Relaxed surfaces of Fe3Pd8 (Cmmm)

Miller indices refer to the conventional cell with roughly a = 3.9 Å, b = 42.4 Å, c = 3.9 Å. A slab's termination, or an adsorbate's site, needn't be the most stable one. Unless it was free, the lattice is the bulk crystal's, which may come from another functional.

A (061) slab (24 Fe and 64 Pd atoms, net moment 104.4 μB), relaxed in r2SCAN with the first 32 atoms held:
88
Lattice="3.8561 0 0 -1.928 24.1471 0 0 0 27.6541" pbc="T T F"
Fe 1.928 3.546 11.448
Pd 1.928 23.374 11.609
Fe 0 19.054 11.77
Pd 1.928 14.734 11.931
Pd 0 10.479 12.057
Pd 1.928 6.164 12.216
Pd 0 1.847 12.375
Pd 0 21.677 12.535
Pd 1.928 17.362 12.693
Pd 0 13.107 12.819
Fe 1.928 8.787 12.98
Pd 0 4.466 13.142
Fe 1.928 0.148 13.302
Pd 1.928 19.98 13.461
Fe 0 15.669 13.617
Pd 1.928 11.41 13.745
Pd 0 7.085 13.909
Pd 1.928 2.77 14.067
Pd 1.928 22.602 14.226
Pd 0 18.278 14.39
Fe 1.928 14.019 14.518
Pd 0 9.707 14.674
Fe 1.928 5.392 14.833
Pd 0 1.074 14.993
Fe 0 20.901 15.154
Pd 1.928 16.58 15.316
Pd 0 12.326 15.442
Pd 1.928 8.011 15.6
Pd 0 3.694 15.76
Pd 0 23.524 15.919
Pd 1.928 19.209 16.078
Pd 0 14.954 16.203
Pd 0 3.011 7.21
Pd 0 23.356 7.365
Pd 1.928 18.554 7.527
Pd 0 14.745 7.678
Pd 0 6.103 8.001
Fe 1.928 10.366 8.039
Fe 1.928 1.676 8.194
Pd 1.928 21.577 8.241
Fe 0 17.218 8.505
Pd 0 8.723 8.569
Pd 1.928 12.99 8.583
Pd 1.928 4.297 8.795
Pd 0 0.078 8.933
Pd 0 19.828 9.112
Pd 1.928 15.624 9.256
Pd 0 11.332 9.439
Fe 1.928 6.919 9.554
Pd 0 2.65 9.821
Fe 0 22.437 9.835
Pd 1.928 18.183 10.143
Fe 0 13.871 10.179
Pd 1.928 9.544 10.365
Pd 0 5.24 10.518
Pd 1.928 0.892 10.702
Pd 1.928 20.774 10.828
Pd 0 16.417 11.026
Fe 1.928 12.188 11.144
Pd 0 7.855 11.259
Fe 1.928 10.613 16.388
Pd 0 6.322 16.554
Fe 1.928 1.986 16.705
Pd 1.928 21.835 16.881
Fe 0 17.497 16.988
Pd 1.928 13.248 17.104
Pd 0 8.964 17.29
Pd 1.928 4.638 17.449
Pd 0 0.328 17.605
Pd 0 20.14 17.765
Fe 1.928 15.827 17.939
Pd 0 11.526 18.14
Fe 1.928 7.245 18.231
Pd 0 2.893 18.442
Fe 0 22.75 18.54
Pd 1.928 18.35 18.678
Pd 0 14.097 18.873
Pd 1.928 9.892 19.003
Pd 1.928 1.235 19.309
Pd 0 5.456 19.26
Fe 1.928 12.532 19.52
Pd 0 16.722 19.559
Pd 1.928 20.916 19.579
Fe 1.928 3.844 19.806
Pd 0 8.043 19.77
Fe 0 19.309 20.096
Pd 1.928 23.511 20.075
Pd 1.928 14.996 20.433

A (041) slab (18 Fe and 48 Pd atoms, net moment 78.1 μB), relaxed in r2SCAN with the first 26 atoms held:
66
Lattice="3.8561 0 0 -1.928 22.5556 0 0 0 25.9821" pbc="T T F"
Pd 0 16.945 10.935
Fe 0 10.843 11.104
Pd 0 4.79 11.254
Pd 1.928 21.238 11.425
Pd 1.928 15.129 11.596
Fe 1.928 9.077 11.746
Pd 1.928 2.974 11.915
Fe 0 19.419 12.086
Pd 0 13.306 12.259
Pd 0 7.264 12.406
Pd 0 1.157 12.576
Pd 1.928 17.607 12.746
Pd 1.928 11.489 12.92
Fe 1.928 5.452 13.065
Pd 0 21.897 13.236
Fe 0 15.785 13.408
Pd 0 9.748 13.553
Pd 0 3.631 13.727
Pd 1.928 20.081 13.897
Pd 1.928 13.974 14.067
Pd 1.928 7.931 14.214
Fe 1.928 1.819 14.386
Pd 0 18.264 14.558
Fe 0 12.161 14.727
Pd 0 6.108 14.877
Pd 0 0 15.048
Fe 0 21.588 7.39
Pd 0 3.584 7.819
Pd 1.928 19.815 7.792
Pd 1.928 1.608 8.296
Fe 1.928 7.754 8.411
Fe 0 18.135 8.594
Pd 0 6.074 8.693
Pd 0 12.098 8.733
Pd 1.928 22.372 8.839
Pd 1.928 16.243 9.089
Fe 1.928 4.106 9.446
Pd 1.928 10.248 9.355
Pd 0 20.55 9.633
Fe 0 14.479 9.836
Pd 0 8.488 9.944
Pd 0 2.254 10.105
Pd 1.928 18.732 10.279
Pd 1.928 12.744 10.405
Pd 1.928 6.583 10.592
Fe 1.928 0.5 10.745
Pd 1.928 16.448 15.254
Fe 1.928 10.335 15.416
Pd 1.928 4.308 15.568
Fe 0 20.784 15.793
Pd 0 14.643 15.881
Pd 0 8.496 16.08
Pd 0 2.482 16.171
Pd 1.928 18.946 16.353
Pd 1.928 12.725 16.513
Fe 1.928 6.783 16.609
Pd 1.928 0.665 16.798
Fe 0 17.137 17.027
Pd 0 10.977 17.136
Pd 0 5.289 17.372
Pd 1.928 21.394 17.483
Pd 1.928 9.113 17.776
Pd 1.928 15.123 17.795
Fe 0 13.459 18.056
Pd 0 19.541 18.123
Pd 1.928 17.615 18.658
